Relaxed structures: NiIn with Cu on 6 of 12 Ni sites

The cell and atoms relaxed within their starting symmetry. The learned potential PET-MAD chose the sites of any additives.

The crystal (Cu3In6Ni3), relaxed in r2SCAN:
{"group": "C2/m", "cell": {"a": 10.529, "b": 8.817, "c": 5.186, "beta": 118.67}, "sites": [["Cu", "2a", 0, 0, 0], ["Cu", "2b", 0, 0.5, 0], ["Cu", "2d", 0, 0.5, 0.5], ["In", "4i", 0.2464, 0, 0.5039], ["In", "8j", 0.0899, 0.2459, 0.8321], ["Ni", "2c", 0, 0, 0.5], ["Ni", "4i", 0.2454, 0.5, 0.9884]]}
